Relaxed structures: Pbam Ru5Si3(110) on F-43m InSb(110)

2 cells of Ru5Si3(110) on 3 of InSb(110), with [001] along [1-1-2]; the film is strained by +2.0% and −0.5% in the plane and −0.4% along its normal. The learned potential PET-MAD placed the film on the substrate, for up to three pairs of terminations. DFT then relaxed up to 6 Å on each side of the interface, with the rest of the substrate held and the rest of the film rigid, and the same atoms of each slab alone.

The interface (30 In, 60 Ru, 30 Sb and 36 Si atoms), relaxed in r2SCAN+rVV10:
156
Lattice="4.6157 6.5275 0 -9.2313 6.5275 0 0 0 50.4" pbc="T T F"
Sb -4.616 5.098 7.4
Sb 0 5.098 7.4
Sb -4.616 11.625 7.4
In -2.311 3.734 8.218
In 2.305 3.734 8.218
In -2.311 10.262 8.218
In -4.609 6.472 9.901
In 0.006 6.472 9.901
In -4.609 13 9.901
Sb -6.917 8.11 9.996
Sb -2.302 8.11 9.996
Sb 2.314 8.11 9.996
In -2.308 3.264 12.27
In 2.308 3.264 12.27
Sb -4.616 4.896 12.27
Sb 0 4.896 12.27
In -2.308 9.791 12.27
Sb -4.616 11.423 12.27
In 0 0 14.578
Sb -2.308 1.632 14.578
In -4.616 6.527 14.578
In 0 6.527 14.578
Sb -6.924 8.159 14.578
Sb -2.308 8.159 14.578
In -2.308 3.264 16.886
In 2.308 3.264 16.886
Sb -4.616 4.896 16.886
Sb 0 4.896 16.886
In -2.308 9.791 16.886
Sb -4.616 11.423 16.886
In 0 0 19.193
Sb -2.308 1.632 19.193
In -4.616 6.527 19.193
In 0 6.527 19.193
Sb -6.924 8.159 19.193
Sb -2.308 8.159 19.193
In -2.308 3.264 21.501
In 2.308 3.264 21.501
Sb -4.616 4.896 21.501
Sb 0 4.896 21.501
In -2.308 9.791 21.501
Sb -4.616 11.423 21.501
In 0 0 23.809
Sb -2.308 1.632 23.809
In -4.616 6.527 23.809
In 0 6.527 23.809
Sb -6.924 8.159 23.809
Sb -2.308 8.159 23.809
In -2.344 9.994 25.88
In 2.303 3.385 26.012
Sb -4.501 4.802 26.046
Sb -4.647 11.617 26.114
Sb -0.066 4.905 26.245
In -2.22 3.013 26.326
In -5.173 6.045 28.432
Sb -2.818 9.182 28.553
In -3.985 12.504 28.719
Sb -6.509 9.324 28.78
In 0.232 4.707 29.137
Sb 2.365 8.115 29.14
Ru -6.779 7.138 30.268
Ru -3.762 7.446 30.331
Ru -4.47 10.317 30.265
Ru -1.471 10.674 30.331
Si -3.736 5.066 30.616
Si -1.463 8.184 30.651
Si 0.837 2.224 30.907
Ru -1.285 3.228 30.896
Si 2.709 4.854 30.883
Ru 1.09 6.589 30.865
Ru 0.679 9.233 30.877
Ru -1.479 5.825 31.006
Ru 4.177 6.723 31.217
Si -5.345 8.543 31.697
Si -3.083 11.847 31.683
Ru -5.226 6.026 32.308
Ru -2.894 9.287 32.316
Ru 1.17 3.985 32.424
Ru -2.925 4.384 32.916
Si -2.989 6.899 32.91
Ru -7.451 7.665 32.925
Ru -0.561 7.668 32.92
Si 1.655 8.532 32.885
Ru -5.197 10.856 32.917
Si -0.628 5.223 33.124
Si -0.735 10.205 33.072
Ru -0.693 2.349 33.28
Ru 2.107 6.277 33.257
Si 4.477 6.527 34.039
Ru -4.823 8.199 33.964
Ru -2.585 11.503 33.967
Si -6.87 9.656 34.299
Ru -4.55 5.523 34.854
Ru -1.845 6.097 34.946
Ru -2.216 8.817 34.857
Ru 0.49 9.339 34.962
Si -1.837 3.641 35.16
Si -6.473 6.921 35.209
Si 0.479 6.903 35.16
Si -4.171 10.173 35.206
Ru 0.414 4.499 35.426
Ru 2.722 7.762 35.426
Ru 0.823 1.775 35.498
Ru 3.131 5.039 35.498
Si -3.59 7.304 36.248
Si -1.282 10.568 36.248
Ru -5.772 8.867 36.443
Ru -3.464 12.131 36.443
Ru -3.15 4.576 36.944
Ru -0.843 7.84 36.944
Si 1.562 3.673 37.421
Si 3.869 6.937 37.421
Ru -0.837 2.928 37.473
Si -0.929 5.445 37.512
Ru -5.459 6.19 37.477
Ru 1.471 6.192 37.473
Si 1.379 8.708 37.512
Ru -3.151 9.454 37.477
Ru -7.762 7.81 38.007
Ru -5.455 11.074 38.007
Ru -2.816 6.776 38.469
Ru -0.508 10.04 38.469
Si -5.022 8.327 38.681
Si -2.714 11.591 38.681
Ru -2.472 4.08 39.417
Ru -0.164 7.344 39.417
Ru 0.25 4.607 39.495
Ru 2.558 7.871 39.495
Si -4.45 5.481 39.689
Si -2.143 8.745 39.689
Si 0.171 2.214 39.789
Si 2.479 5.477 39.789
Ru -6.75 9.554 39.99
Ru -4.442 12.818 39.99
Ru -6.399 6.852 40.096
Ru -4.091 10.115 40.096
Si -1.615 5.92 40.655
Si 0.693 9.184 40.655
Ru -3.811 7.476 40.924
Ru -1.503 10.74 40.924
Ru -1.239 3.203 41.574
Ru 1.069 6.467 41.574
Si 1.045 4.036 41.876
Ru -3.482 4.79 41.883
Si 3.353 7.3 41.876
Ru -1.174 8.054 41.883
Ru -8.06 8.031 41.953
Si -5.612 8.745 41.984
Ru -5.752 11.295 41.953
Si -3.304 12.009 41.984
Ru -5.647 6.327 42.6
Ru -3.34 9.591 42.6
Ru -0.992 5.479 42.824
Ru 1.315 8.743 42.824
Si -2.992 6.891 43.04
Si -0.684 10.155 43.04

The strained slab of Pbam Ru5Si3(110) alone (60 Ru and 36 Si atoms), relaxed in r2SCAN+rVV10:
96
Lattice="4.6157 6.5275 0 -9.2313 6.5275 0 0 0 25.6" pbc="T T F"
Ru -6.913 7.23 6.545
Ru -3.752 7.439 6.529
Ru -4.603 10.492 6.545
Ru -1.444 10.703 6.53
Si -3.782 5.014 6.634
Si -1.475 8.278 6.633
Si 0.378 2.071 6.663
Si 2.687 5.333 6.674
Ru -1.521 3.416 6.978
Ru -1.465 5.824 7.015
Ru 0.786 6.681 6.977
Ru 0.843 9.088 7.015
Ru 1.794 3.514 7.737
Ru 4.104 6.782 7.736
Si -5.431 8.628 7.736
Si -3.123 11.893 7.736
Ru -5.23 6.036 8.394
Ru -2.922 9.3 8.394
Si -2.988 6.9 8.903
Si -0.68 10.163 8.903
Ru -2.908 4.396 9.017
Si -0.383 5.059 9.015
Ru -0.599 7.659 9.017
Si 1.925 8.323 9.015
Ru -7.399 7.567 9.105
Ru -5.092 10.831 9.104
Ru -0.515 2.704 9.324
Ru 1.793 5.968 9.323
Ru -4.797 8.176 10.02
Ru -2.489 11.44 10.02
Si 2.144 3.278 10.14
Si 4.452 6.542 10.139
Ru -4.517 5.522 10.919
Ru -1.825 6.076 10.937
Ru -2.209 8.786 10.919
Ru 0.483 9.34 10.937
Si -1.823 3.63 11.222
Si 0.485 6.894 11.222
Si -6.464 6.908 11.272
Si -4.157 10.172 11.272
Ru 0.825 1.774 11.537
Ru 0.415 4.498 11.465
Ru 3.132 5.038 11.537
Ru 2.723 7.761 11.465
Si -3.588 7.303 12.288
Si -1.28 10.567 12.288
Ru -5.771 8.866 12.483
Ru -3.463 12.13 12.483
Ru -3.149 4.575 12.984
Ru -0.841 7.839 12.984
Ru -0.835 2.927 13.513
Si 1.563 3.672 13.461
Ru -5.457 6.189 13.516
Ru 1.473 6.191 13.513
Si 3.871 6.936 13.461
Ru -3.149 9.453 13.516
Si -0.927 5.444 13.551
Si 1.381 8.707 13.551
Ru -7.761 7.809 14.047
Ru -5.453 11.073 14.047
Ru -2.814 6.775 14.509
Ru -0.507 10.039 14.509
Si -5.02 8.326 14.72
Si -2.712 11.59 14.72
Ru -2.47 4.079 15.457
Ru 0.252 4.606 15.535
Ru -0.163 7.343 15.457
Ru 2.56 7.87 15.535
Si -4.449 5.481 15.729
Si -2.141 8.744 15.729
Si 0.172 2.213 15.829
Si 2.48 5.476 15.829
Ru -6.748 9.553 16.03
Ru -4.44 12.817 16.03
Ru -6.397 6.851 16.135
Ru -4.089 10.114 16.135
Si -1.613 5.919 16.695
Si 0.694 9.183 16.695
Ru -3.809 7.475 16.964
Ru -1.501 10.739 16.964
Ru -1.238 3.202 17.613
Ru 1.07 6.466 17.613
Si 1.047 4.035 17.916
Ru -3.481 4.79 17.922
Si 3.355 7.299 17.916
Ru -1.173 8.053 17.922
Ru -8.058 8.03 17.992
Si -5.61 8.744 18.024
Ru -5.751 11.293 17.992
Si -3.302 12.008 18.024
Ru -5.646 6.326 18.64
Ru -3.338 9.59 18.64
Ru -0.991 5.478 18.864
Ru 1.317 8.742 18.864
Si -2.991 6.89 19.079
Si -0.683 10.154 19.079

The interface (30 In, 60 Ru, 30 Sb and 36 Si atoms), relaxed in r2SCAN+rVV10:
156
Lattice="4.6157 6.5275 0 -9.2313 6.5275 0 0 0 50.4" pbc="T T F"
Sb -4.616 5.098 7.416
Sb 0 5.098 7.416
Sb -4.616 11.625 7.416
In -2.311 3.734 8.233
In 2.305 3.734 8.233
In -2.311 10.262 8.233
In -4.609 6.472 9.917
In 0.006 6.472 9.917
In -4.609 13 9.917
Sb -6.917 8.11 10.011
Sb -2.302 8.11 10.011
Sb 2.314 8.11 10.011
In -2.308 3.264 12.286
In 2.308 3.264 12.286
Sb -4.616 4.896 12.286
Sb 0 4.896 12.286
In -2.308 9.791 12.286
Sb -4.616 11.423 12.286
In 0 0 14.594
Sb -2.308 1.632 14.594
In -4.616 6.527 14.594
In 0 6.527 14.594
Sb -6.924 8.159 14.594
Sb -2.308 8.159 14.594
In -2.308 3.264 16.901
In 2.308 3.264 16.901
Sb -4.616 4.896 16.901
Sb 0 4.896 16.901
In -2.308 9.791 16.901
Sb -4.616 11.423 16.901
In 0 0 19.209
Sb -2.308 1.632 19.209
In -4.616 6.527 19.209
In 0 6.527 19.209
Sb -6.924 8.159 19.209
Sb -2.308 8.159 19.209
In -2.308 3.264 21.517
In 2.308 3.264 21.517
Sb -4.616 4.896 21.517
Sb 0 4.896 21.517
In -2.308 9.791 21.517
Sb -4.616 11.423 21.517
In 0 0 23.825
Sb -2.308 1.632 23.825
In -4.616 6.527 23.825
In 0 6.527 23.825
Sb -6.924 8.159 23.825
Sb -2.308 8.159 23.825
Sb -4.62 4.582 25.887
In 2.258 3.27 26.128
In -2.458 9.771 26.104
In -2.115 3.242 26.17
Sb 0.044 5.051 26.204
Sb -4.691 11.507 26.169
In -5.117 5.896 28.254
Sb -3.368 8.213 28.259
Sb -1.988 1.967 28.721
In 0.928 6.109 28.696
Sb -7.196 8.905 28.944
In -4.981 12.234 28.925
Ru -7.076 6.434 30.034
Ru -4.786 9.606 30.04
Ru -0.065 1.477 30.571
Ru 2.237 4.59 30.639
Si -2.57 5.649 30.631
Ru -4.807 4.696 30.714
Ru -2.4 8.091 30.682
Si -0.009 8.722 30.8
Si -2.566 10.568 30.797
Ru -2.382 3.273 30.939
Si -4.906 7.283 30.894
Ru -0.284 6.226 31.024
Si 0.083 3.763 31.548
Ru -4.427 11.849 31.627
Si 2.695 6.765 31.748
Ru -6.73 8.558 31.711
Ru -6.412 5.879 32.544
Ru -4.083 9.157 32.542
Ru -3.695 6.433 32.716
Ru -1.372 9.674 32.757
Si -3.715 3.946 32.896
Si -8.373 7.281 32.91
Si -1.375 7.271 32.927
Ru 0.957 8.028 32.918
Si -6.043 10.536 32.927
Ru -1.047 2.176 33.082
Ru -1.496 4.851 33.15
Ru 1.196 5.32 33.114
Si -5.542 7.726 33.911
Si -3.245 10.995 33.894
Ru 3.835 5.996 34.112
Ru 1.571 2.699 34.175
Ru -5.036 4.962 34.628
Ru -2.758 8.181 34.643
Ru -2.756 3.231 35.114
Si -0.349 4.059 35.125
Ru -7.35 6.532 35.143
Ru -0.38 6.595 35.118
Si 1.971 7.313 35.137
Ru -5.02 9.828 35.142
Si -2.803 5.793 35.19
Si -0.546 9.096 35.217
Ru -0.413 1.662 35.667
Ru 1.895 4.926 35.667
Ru -4.721 7.145 36.164
Ru -2.413 10.409 36.164
Si -6.922 8.688 36.364
Si -4.614 11.952 36.364
Ru -4.375 4.479 37.112
Ru -2.067 7.743 37.112
Ru -1.684 5.002 37.178
Ru 0.623 8.266 37.178
Si -1.711 2.566 37.427
Si -6.322 5.826 37.43
Si 0.597 5.83 37.427
Si -4.014 9.09 37.43
Ru 0.567 3.395 37.678
Ru 2.875 6.659 37.678
Ru -8.268 7.181 37.75
Ru -5.96 10.445 37.75
Si -3.527 6.32 38.379
Si -1.219 9.583 38.379
Ru -5.638 7.787 38.691
Ru -3.33 11.05 38.691
Ru -2.996 3.479 39.161
Ru -0.688 6.742 39.161
Ru -0.692 1.842 39.74
Si 1.702 2.598 39.731
Si -0.738 4.327 39.658
Ru -5.323 5.125 39.71
Ru 1.616 5.106 39.74
Si 4.01 5.862 39.731
Si 1.569 7.591 39.658
Ru -3.015 8.388 39.71
Ru -7.618 6.742 40.247
Ru -5.31 10.005 40.247
Ru -2.662 5.69 40.565
Ru -0.354 8.954 40.565
Si -4.837 7.231 40.921
Si -2.529 10.495 40.921
Ru -2.33 3.01 41.658
Ru 0.31 3.586 41.74
Ru -0.022 6.274 41.658
Ru 2.618 6.85 41.74
Si -4.3 4.401 41.841
Si -1.992 7.665 41.841
Si 0.269 1.166 42.024
Si 2.576 4.429 42.024
Ru -6.63 8.489 42.096
Ru -4.322 11.753 42.096
Ru -6.26 5.792 42.263
Ru -3.953 9.056 42.263
Si -1.7 5.015 42.752
Si 0.608 8.278 42.752
Ru -3.689 6.416 42.999
Ru -1.381 9.68 42.999

The strained slab of Pbam Ru5Si3(110) alone (60 Ru and 36 Si atoms), relaxed in r2SCAN+rVV10:
96
Lattice="4.6157 6.5275 0 -9.2313 6.5275 0 0 0 25.92" pbc="T T F"
Ru -7.185 6.421 6.576
Ru -4.877 9.684 6.576
Ru -4.756 4.704 7.047
Si -4.896 7.25 6.986
Ru -2.449 7.968 7.047
Si -2.588 10.514 6.986
Ru -0.053 1.379 7.179
Ru 2.255 4.643 7.179
Si -2.399 5.485 7.154
Si -0.091 8.749 7.154
Ru -2.407 3.043 7.4
Ru -0.099 6.307 7.4
Ru -6.8 8.598 7.885
Ru -4.493 11.862 7.885
Si 0.218 3.635 8.113
Si 2.526 6.898 8.113
Ru -6.441 5.896 8.889
Ru -4.133 9.159 8.889
Ru -3.784 6.464 9.021
Ru -1.476 9.728 9.021
Si -3.762 4.001 9.207
Si -1.454 7.265 9.207
Si -8.399 7.282 9.32
Si -6.092 10.546 9.32
Ru -1.513 4.859 9.428
Ru 0.795 8.122 9.428
Ru -1.134 2.142 9.562
Ru 1.174 5.406 9.562
Si -5.538 7.704 10.3
Si -3.231 10.968 10.3
Ru 1.548 2.697 10.48
Ru 3.855 5.961 10.48
Ru -5.073 4.928 10.989
Ru -2.765 8.192 10.989
Ru -2.751 3.287 11.487
Si -0.355 4.045 11.486
Si -2.836 5.795 11.549
Ru -7.354 6.54 11.5
Ru -0.443 6.55 11.487
Si 1.953 7.309 11.486
Si -0.528 9.059 11.549
Ru -5.047 9.804 11.5
Ru -0.427 1.653 12.044
Ru 1.88 4.916 12.044
Ru -4.736 7.135 12.54
Ru -2.428 10.399 12.54
Si -6.937 8.678 12.74
Si -4.629 11.942 12.74
Ru -4.389 4.47 13.489
Ru -2.082 7.734 13.489
Ru -1.699 4.993 13.555
Ru 0.609 8.256 13.555
Si -1.726 2.556 13.804
Si -6.337 5.816 13.807
Si 0.582 5.82 13.804
Si -4.029 9.08 13.807
Ru 0.552 3.386 14.055
Ru 2.86 6.649 14.055
Ru -8.283 7.171 14.127
Ru -5.975 10.435 14.127
Si -3.542 6.31 14.755
Si -1.234 9.574 14.755
Ru -5.652 7.777 15.068
Ru -3.344 11.041 15.068
Ru -3.01 3.469 15.537
Ru -0.703 6.733 15.537
Si -0.753 4.317 16.035
Si 1.555 7.581 16.035
Ru -0.707 1.832 16.116
Si 1.687 2.588 16.107
Ru -5.338 5.115 16.086
Ru 1.601 5.096 16.116
Si 3.995 5.852 16.107
Ru -3.03 8.379 16.086
Ru -7.633 6.732 16.624
Ru -5.325 9.996 16.624
Ru -2.676 5.68 16.941
Ru -0.368 8.944 16.941
Si -4.852 7.222 17.298
Si -2.544 10.485 17.298
Ru -2.345 3.001 18.034
Ru -0.037 6.265 18.034
Ru 0.295 3.576 18.116
Ru 2.603 6.84 18.116
Si -4.315 4.391 18.218
Si -2.007 7.655 18.218
Si 0.254 1.156 18.4
Si 2.562 4.42 18.4
Ru -6.645 8.479 18.472
Ru -4.337 11.743 18.472
Ru -6.275 5.782 18.64
Ru -3.967 9.046 18.64
Si -1.715 5.005 19.129
Si 0.593 8.269 19.129
Ru -3.703 6.406 19.376
Ru -1.396 9.67 19.376

The interface (30 In, 60 Ru, 30 Sb and 36 Si atoms), relaxed in r2SCAN+rVV10:
156
Lattice="4.6157 6.5275 0 -9.2313 6.5275 0 0 0 50.4" pbc="T T F"
Sb -4.616 5.098 7.564
Sb 0 5.098 7.564
Sb -4.616 11.625 7.564
In -2.311 3.734 8.381
In 2.305 3.734 8.381
In -2.311 10.262 8.381
In -4.609 6.472 10.065
In 0.006 6.472 10.065
In -4.609 13 10.065
Sb -6.917 8.11 10.159
Sb -2.302 8.11 10.159
Sb 2.314 8.11 10.159
In -2.308 3.264 12.433
In 2.308 3.264 12.433
Sb -4.616 4.896 12.433
Sb 0 4.896 12.433
In -2.308 9.791 12.433
Sb -4.616 11.423 12.433
In 0 0 14.741
Sb -2.308 1.632 14.741
In -4.616 6.527 14.741
In 0 6.527 14.741
Sb -6.924 8.159 14.741
Sb -2.308 8.159 14.741
In -2.308 3.264 17.049
In 2.308 3.264 17.049
Sb -4.616 4.896 17.049
Sb 0 4.896 17.049
In -2.308 9.791 17.049
Sb -4.616 11.423 17.049
In 0 0 19.357
Sb -2.308 1.632 19.357
In -4.616 6.527 19.357
In 0 6.527 19.357
Sb -6.924 8.159 19.357
Sb -2.308 8.159 19.357
In -2.308 3.264 21.665
In 2.308 3.264 21.665
Sb -4.616 4.896 21.665
Sb 0 4.896 21.665
In -2.308 9.791 21.665
Sb -4.616 11.423 21.665
In 0 0 23.972
Sb -2.308 1.632 23.972
In -4.616 6.527 23.972
In 0 6.527 23.972
Sb -6.924 8.159 23.972
Sb -2.308 8.159 23.972
In -2.216 3.449 26.117
Sb 0.172 4.958 26.225
In -6.759 9.81 26.21
Sb -4.682 4.916 26.315
Sb -4.415 11.345 26.273
In -2.176 9.533 26.49
In 0.014 6.38 28.629
In -4.893 12.317 28.837
Sb 1.782 2.623 28.899
Sb -2.772 3.341 28.875
In -4.842 5.626 29.136
Sb -2.449 8.122 29.196
Ru -2.058 5.45 30.177
Si -0.051 3.978 30.304
Si 2.302 7.123 30.286
Ru 0.211 8.509 30.25
Ru 0.38 1.169 30.62
Ru 2.662 4.481 30.629
Ru -1.844 2.757 31.344
Ru -6.412 6.054 31.346
Ru -4.139 9.296 31.362
Ru 0.447 6.021 31.471
Si -6.633 8.62 31.521
Si -1.754 10.093 31.483
Si -4.334 11.862 31.526
Si -4.05 6.769 31.619
Ru -4.127 4.347 31.733
Ru -1.857 7.688 31.804
Ru 0.763 3.348 32.411
Ru 3.079 6.641 32.418
Si -1.547 4.997 32.493
Si 0.857 8.208 32.578
Ru -8.12 7.199 33.225
Ru -5.815 10.475 33.231
Ru -5.449 7.768 33.41
Ru -3.118 11.02 33.386
Si -5.441 5.301 33.558
Si -3.153 8.601 33.61
Si -0.849 2.062 33.656
Si 1.46 5.32 33.652
Ru -0.876 9.432 33.839
Ru -2.792 3.463 33.899
Ru -3.215 6.182 33.864
Ru -0.514 6.703 33.936
Si -7.2 9 34.693
Si -4.873 12.255 34.685
Ru -0.139 4.007 34.905
Ru 2.151 7.281 34.901
Ru -6.746 6.235 35.344
Ru -4.449 9.518 35.361
Si -2.026 5.341 35.84
Si 0.281 8.605 35.84
Ru 0.185 1.331 35.895
Ru -4.424 4.596 35.892
Ru 2.493 4.595 35.895
Si -4.517 7.113 35.931
Ru -2.117 7.86 35.892
Si -2.209 10.377 35.931
Ru -2.119 2.951 36.426
Ru 0.189 6.215 36.426
Ru -6.416 8.449 36.922
Ru -4.109 11.713 36.922
Si 0.626 3.482 37.122
Si 2.934 6.746 37.122
Ru -6.096 5.747 37.871
Ru -3.384 6.3 37.937
Ru -3.788 9.011 37.871
Ru -1.076 9.564 37.937
Si -8.032 7.143 38.128
Si -5.724 10.407 38.128
Si -3.445 3.896 38.179
Si -1.137 7.16 38.179
Ru -1.133 4.711 38.422
Ru 1.174 7.975 38.422
Ru -0.748 1.995 38.484
Ru 1.56 5.259 38.484
Si -5.125 7.517 39.252
Si -2.818 10.781 39.252
Ru 1.825 2.621 39.375
Ru 4.132 5.885 39.375
Ru -4.764 4.826 40.025
Ru -2.456 8.09 40.025
Si -2.569 5.722 40.348
Ru -7.1 6.474 40.305
Si -0.261 8.986 40.348
Ru -4.792 9.738 40.305
Ru -2.385 3.147 40.399
Ru -0.078 6.411 40.399
Si -0.008 3.915 40.489
Si 2.3 7.178 40.489
Ru -0.064 1.507 40.98
Ru 2.244 4.77 40.98
Ru -4.677 7.21 41.629
Si -6.739 8.658 41.634
Ru -2.369 10.474 41.629
Si -4.432 11.921 41.634
Ru -3.846 4.18 42.389
Ru -1.522 4.986 42.366
Ru -1.538 7.444 42.389
Ru 0.786 8.249 42.366
Si -1.48 2.511 42.728
Si -5.775 5.538 42.702
Si 0.828 5.774 42.728
Si -3.467 8.802 42.702
Ru 0.779 3.363 42.835
Ru 3.087 6.627 42.835
Ru -7.696 6.884 42.883
Ru -5.388 10.148 42.883

The strained slab of Pbam Ru5Si3(110) alone (60 Ru and 36 Si atoms), relaxed in r2SCAN+rVV10:
96
Lattice="4.6157 6.5275 0 -9.2313 6.5275 0 0 0 25.6" pbc="T T F"
Si 0.048 3.826 6.491
Si 2.356 7.09 6.49
Ru -1.914 5.215 6.665
Ru 0.394 8.479 6.665
Ru 0.396 1.135 6.991
Ru 2.702 4.397 6.992
Si -6.481 8.445 7.534
Si -4.173 11.709 7.533
Ru -6.395 5.942 7.586
Si -3.958 6.661 7.561
Ru -4.092 9.2 7.587
Si -1.649 9.924 7.559
Ru -1.739 2.643 7.678
Ru 0.569 5.907 7.678
Ru -4.081 4.301 7.971
Ru -1.774 7.564 7.971
Ru 0.937 3.198 8.592
Ru 3.245 6.461 8.59
Si -1.361 4.822 8.857
Si 0.947 8.086 8.857
Ru -8.055 7.109 9.443
Ru -5.748 10.372 9.443
Ru -5.4 7.68 9.563
Ru -3.092 10.944 9.56
Si -5.405 5.236 9.793
Si -3.097 8.5 9.793
Si -0.78 1.962 9.863
Si 1.528 5.226 9.863
Ru -3.173 6.106 10.038
Ru -0.865 9.369 10.038
Ru -2.766 3.369 10.122
Ru -0.458 6.632 10.122
Si -7.119 8.895 10.884
Si -4.811 12.159 10.884
Ru -0.087 3.919 11.056
Ru 2.221 7.183 11.056
Ru -6.717 6.166 11.559
Ru -4.409 9.431 11.559
Si -1.981 5.259 12.038
Si 0.327 8.523 12.038
Ru 0.23 1.249 12.094
Ru -4.379 4.514 12.09
Ru 2.538 4.513 12.094
Si -4.471 7.031 12.129
Ru -2.071 7.778 12.09
Si -2.163 10.295 12.129
Ru -2.074 2.869 12.624
Ru 0.234 6.133 12.624
Ru -6.371 8.367 13.12
Ru -4.063 11.63 13.12
Si 0.672 3.4 13.32
Si 2.98 6.664 13.32
Ru -6.05 5.665 14.069
Ru -3.339 6.218 14.135
Ru -3.742 8.929 14.069
Ru -1.031 9.482 14.135
Si -7.987 7.061 14.326
Si -5.679 10.325 14.326
Si -3.4 3.814 14.377
Si -1.092 7.078 14.377
Ru -1.088 4.629 14.62
Ru 1.22 7.893 14.62
Ru -0.702 1.913 14.683
Ru 1.606 5.176 14.683
Si -5.08 7.435 15.45
Si -2.772 10.699 15.45
Ru -7.361 9.066 15.573
Ru -5.054 12.33 15.573
Ru -4.718 4.744 16.223
Ru -2.41 8.008 16.223
Si -2.523 5.64 16.546
Ru -7.054 6.392 16.503
Si -0.216 8.903 16.546
Ru -4.747 9.656 16.503
Ru -2.34 3.065 16.597
Ru -0.032 6.329 16.597
Si 0.037 3.833 16.687
Si 2.345 7.096 16.687
Ru -0.018 1.425 17.178
Ru 2.29 4.688 17.178
Ru -4.632 7.128 17.828
Si -6.694 8.575 17.832
Ru -2.324 10.392 17.828
Si -4.386 11.839 17.832
Ru -3.801 4.098 18.587
Ru -1.477 4.904 18.564
Ru -1.493 7.362 18.587
Ru 0.831 8.167 18.564
Si -1.435 2.428 18.926
Si -5.73 5.456 18.901
Si 0.873 5.692 18.926
Si -3.422 8.72 18.901
Ru 0.825 3.281 19.033
Ru 3.133 6.544 19.033
Ru -7.65 6.802 19.081
Ru -5.343 10.066 19.081
